Relaxed crystal structures

ThUTc4 (F-43m), relaxed in r2SCAN:
{"group": "F-43m", "cell": {"a": 7.637}, "sites": [["U", "4a", 0, 0, 0], ["Tc", "16e", 0.625, 0.625, 0.625], ["Th", "4c", 0.25, 0.25, 0.25]]}

LuUOs4 (F-43m), relaxed in r2SCAN:
{"group": "F-43m", "cell": {"a": 7.506}, "sites": [["U", "4a", 0, 0, 0], ["Os", "16e", 0.6248, 0.6248, 0.6248], ["Lu", "4c", 0.25, 0.25, 0.25]]}

PaUOs4 (F-43m), relaxed in r2SCAN:
{"group": "F-43m", "cell": {"a": 7.538}, "sites": [["U", "4a", 0, 0, 0], ["Os", "16e", 0.6253, 0.6253, 0.6253], ["Pa", "4c", 0.25, 0.25, 0.25]]}

UZrMo4 (R3m), relaxed in r2SCAN:
{"group": "R3m", "cell": {"a": 5.493, "c": 12.971}, "sites": [["U", "3a", 0, 0, 0], ["Zr", "3a", 0, 0, 0.2583], ["Mo", "3a", 0, 0, 0.635], ["Mo", "9b", 0.1669, 0.8331, 0.468]]}
